Relaxed surfaces of Tm3Pt4 (R-3)

Miller indices refer to the conventional cell with roughly a = 13.0 Å, c = 5.7 Å. A slab's termination, or an adsorbate's site, needn't be the most stable one. Unless it was free, the lattice is the bulk crystal's, which may come from another functional.

A (0001) slab with CO added as an adsorbate (1 C, 1 O, 80 Pt and 60 Tm atoms), relaxed in r2SCAN with the first 71 atoms held:
142
Lattice="12.9433 0 0 0 22.4184 0 0 0 24.7105" pbc="T T F"
Pt -0.001 22.373 6.525
Pt 12.199 4.699 6.924
Pt 9.267 19.381 6.933
Pt 4.442 20.734 6.93
Pt 2.826 8.263 6.95
Pt 10.87 9.555 6.952
Pt 5.693 15.842 6.955
Tm 1.904 5.6 7.083
Tm 10.345 6.809 7.091
Tm 0.693 10.083 7.112
Tm 8.346 16.729 7.111
Tm 3.864 17.996 7.099
Tm 7.207 21.263 7.085
Pt 6.52 3.707 7.607
Tm 2.466 0.239 7.692
Tm 11.555 2.022 7.686
Pt 12.899 14.964 7.714
Tm 11.894 20.141 7.708
Tm 5.466 9.031 7.772
Tm 8.865 11.423 7.777
Tm 5.052 13.175 7.777
Pt 6.467 18.663 7.84
Pt 1.378 2.943 7.943
Pt 0.003 7.493 7.854
Pt 1.839 19.798 7.944
Pt 9.777 22.132 7.942
Pt 8.303 8.592 7.984
Pt 3.269 10.932 8.002
Pt 7.793 14.081 8.006
Pt 5.394 0.687 8.494
Pt 9.686 4.311 8.505
Pt 4.376 6.284 8.53
Pt 3.206 15.508 8.548
Pt 10.846 17.386 8.535
Pt 11.796 11.876 8.564
Tm 4.118 3.21 8.845
Tm 7.179 6.072 8.848
Tm 8.174 1.934 8.864
Tm 1.664 13.156 8.911
Tm 10.511 14.364 8.929
Tm 0.727 17.31 8.914
Pt 6.464 11.218 9.166
Pt 0.002 22.404 9.197
Tm 12.17 5.242 9.586
Tm 2.322 7.934 9.609
Tm 11.382 9.263 9.616
Tm 5.683 16.443 9.613
Tm 8.8 19.103 9.595
Tm 4.945 20.484 9.583
Pt 2.182 5.001 9.875
Pt 9.706 6.833 9.882
Pt 1.047 10.596 9.914
Pt 8.613 16.195 9.914
Pt 3.252 18.063 9.895
Pt 7.559 21.788 9.874
Pt 6.488 3.739 10.338
Pt 3.119 0.584 10.383
Pt 10.918 2.381 10.387
Pt 5.424 8.274 10.427
Pt 9.529 11.772 10.44
Pt 4.416 13.603 10.432
Pt 12.928 14.947 10.39
Pt 11.892 19.435 10.408
Tm 0.891 2.451 10.698
Tm 8.148 9.227 10.745
Tm 1.7 20.45 10.708
Tm 10.395 21.93 10.711
Tm 3.907 10.747 10.754
Tm 7.312 13.653 10.765
Pt 0 7.473 11.105
Pt 6.472 18.682 11.105
Tm 5.627 1.295 11.444
Tm 9.035 4.195 11.455
Tm 4.788 5.707 11.455
Tm 12.058 12.495 11.507
Tm 2.548 15.445 11.49
Tm 11.25 16.917 11.504
Pt 0.014 0 11.82
Pt 8.52 1.344 11.776
Pt 3.408 3.172 11.772
Pt 7.517 6.67 11.787
Pt 2.025 12.566 11.823
Pt 9.826 14.371 11.828
Pt 1.048 17.934 11.805
Pt 6.456 11.201 11.957
Pt 11.891 4.348 12.301
Pt 3.218 8.092 12.326
Pt 10.772 9.94 12.337
Pt 5.384 15.591 12.336
Pt 9.691 19.312 12.315
Pt 4.327 21.17 12.297
Tm 1.553 5.67 12.596
Tm 10.626 7.006 12.606
Tm 0.771 9.703 12.631
Tm 8.002 16.894 12.627
Tm 4.142 18.265 12.618
Tm 7.251 20.921 12.603
Pt 6.472 3.736 13.046
Pt 0.024 14.947 13.015
Tm 2.43 0.573 13.278
Tm 11.271 1.787 13.297
Tm 5.753 8.786 13.321
Tm 8.897 11.778 13.329
Tm 4.734 13.051 13.322
Tm 12.213 20.069 13.302
Pt 1.138 3.058 13.649
Pt 8.558 8.672 13.67
Pt 3.28 10.633 13.681
Pt 7.552 14.262 13.7
Pt 2.093 19.974 13.677
Pt 9.723 21.862 13.661
Pt 5.149 0.852 14.203
Pt 9.672 4.012 14.209
Pt 4.64 6.32 14.226
Pt 11.593 12.013 14.271
Pt 3.146 15.234 14.273
Pt 11.088 17.588 14.263
Tm 7.884 1.775 14.434
Tm 4.069 3.503 14.436
Tm 7.491 5.909 14.446
Pt 12.939 7.447 14.362
Pt 6.468 18.701 14.378
Pt 0.045 -0.002 14.5
Tm 1.408 12.894 14.529
Tm 10.504 14.735 14.517
Tm 1.026 17.228 14.507
Pt 6.442 11.208 14.616
Tm 12.248 4.857 15.106
Tm 2.604 8.126 15.114
Tm 11.039 9.347 15.126
Tm 5.728 16.1 15.123
Tm 9.065 19.376 15.119
Tm 4.589 20.626 15.105
Pt 2.071 5.383 15.26
Pt 10.124 6.688 15.263
Pt 0.748 10.228 15.295
Pt 8.494 16.632 15.275
Pt 3.662 17.977 15.279
Pt 7.24 21.529 15.264
Pt 0.037 14.965 15.686
C 6.45 11.198 16.477
O 6.459 11.191 17.626

A (0001) slab (80 Pt and 60 Tm atoms), relaxed in r2SCAN with the first 71 atoms held:
140
Lattice="12.9433 0 0 0 22.4184 0 0 0 24.7105" pbc="T T F"
Pt -0.001 22.373 6.525
Pt 12.199 4.699 6.924
Pt 9.267 19.381 6.933
Pt 4.442 20.734 6.93
Pt 2.826 8.263 6.95
Pt 10.87 9.555 6.952
Pt 5.693 15.842 6.955
Tm 1.904 5.6 7.083
Tm 10.345 6.809 7.091
Tm 0.693 10.083 7.112
Tm 8.346 16.729 7.111
Tm 3.864 17.996 7.099
Tm 7.207 21.263 7.085
Pt 6.52 3.707 7.607
Tm 2.466 0.239 7.692
Tm 11.555 2.022 7.686
Pt 12.899 14.964 7.714
Tm 11.894 20.141 7.708
Tm 5.466 9.031 7.772
Tm 8.865 11.423 7.777
Tm 5.052 13.175 7.777
Pt 6.467 18.663 7.84
Pt 1.378 2.943 7.943
Pt 0.003 7.493 7.854
Pt 1.839 19.798 7.944
Pt 9.777 22.132 7.942
Pt 8.303 8.592 7.984
Pt 3.269 10.932 8.002
Pt 7.793 14.081 8.006
Pt 5.394 0.687 8.494
Pt 9.686 4.311 8.505
Pt 4.376 6.284 8.53
Pt 3.206 15.508 8.548
Pt 10.846 17.386 8.535
Pt 11.796 11.876 8.564
Tm 4.118 3.21 8.845
Tm 7.179 6.072 8.848
Tm 8.174 1.934 8.864
Tm 1.664 13.156 8.911
Tm 10.511 14.364 8.929
Tm 0.727 17.31 8.914
Pt 6.464 11.218 9.166
Pt 0.002 22.404 9.197
Tm 12.17 5.242 9.586
Tm 2.322 7.934 9.609
Tm 11.382 9.263 9.616
Tm 5.683 16.443 9.613
Tm 8.8 19.103 9.595
Tm 4.945 20.484 9.583
Pt 2.182 5.001 9.875
Pt 9.706 6.833 9.882
Pt 1.047 10.596 9.914
Pt 8.613 16.195 9.914
Pt 3.252 18.063 9.895
Pt 7.559 21.788 9.874
Pt 6.488 3.739 10.338
Pt 3.119 0.584 10.383
Pt 10.918 2.381 10.387
Pt 5.424 8.274 10.427
Pt 9.529 11.772 10.44
Pt 4.416 13.603 10.432
Pt 12.928 14.947 10.39
Pt 11.892 19.435 10.408
Tm 0.891 2.451 10.698
Tm 8.148 9.227 10.745
Tm 1.7 20.45 10.708
Tm 10.395 21.93 10.711
Tm 3.907 10.747 10.754
Tm 7.312 13.653 10.765
Pt 0 7.473 11.105
Pt 6.472 18.682 11.105
Tm 5.627 1.295 11.446
Tm 9.038 4.203 11.453
Tm 4.792 5.717 11.461
Tm 12.053 12.493 11.511
Tm 2.552 15.436 11.495
Tm 11.245 16.914 11.504
Pt 0.014 -0.002 11.82
Pt 8.521 1.347 11.776
Pt 3.411 3.176 11.768
Pt 7.514 6.675 11.788
Pt 2.026 12.567 11.82
Pt 9.825 14.366 11.826
Pt 1.048 17.93 11.804
Pt 6.461 11.202 11.873
Pt 11.895 4.354 12.298
Pt 3.234 8.107 12.328
Pt 10.764 9.948 12.338
Pt 5.385 15.567 12.337
Pt 9.692 19.307 12.315
Pt 4.324 21.17 12.296
Tm 1.557 5.684 12.597
Tm 10.626 7.017 12.605
Tm 0.768 9.699 12.63
Tm 7.994 16.886 12.627
Tm 4.15 18.257 12.618
Tm 7.253 20.92 12.602
Pt 6.486 3.738 13.044
Pt 0.012 14.949 13.012
Tm 2.428 0.577 13.281
Tm 11.273 1.793 13.293
Tm 12.219 20.06 13.301
Tm 5.76 8.868 13.361
Tm 8.839 11.751 13.359
Tm 4.79 12.998 13.36
Pt 1.145 3.068 13.644
Pt 8.564 8.667 13.683
Pt 3.253 10.632 13.699
Pt 7.555 14.267 13.713
Pt 2.097 19.967 13.674
Pt 9.729 21.863 13.66
Pt 5.148 0.856 14.204
Pt 9.67 4.012 14.209
Pt 4.642 6.349 14.224
Pt 11.576 12.01 14.269
Pt 3.167 15.217 14.264
Pt 11.096 17.581 14.267
Tm 7.886 1.772 14.434
Tm 4.081 3.519 14.429
Tm 7.482 5.921 14.445
Pt 12.937 7.451 14.373
Pt 6.471 18.698 14.386
Tm 1.406 12.903 14.526
Tm 10.488 14.722 14.514
Tm 1.038 17.211 14.504
Pt 0.037 22.413 14.497
Pt 6.452 11.222 14.604
Tm 12.247 4.858 15.102
Tm 2.598 8.128 15.123
Tm 11.036 9.35 15.13
Tm 5.729 16.096 15.127
Tm 9.073 19.376 15.112
Tm 4.59 20.627 15.101
Pt 2.073 5.384 15.258
Pt 10.119 6.686 15.263
Pt 0.742 10.238 15.296
Pt 8.497 16.633 15.28
Pt 3.665 17.974 15.277
Pt 7.241 21.526 15.262
Pt 0.014 14.961 15.684
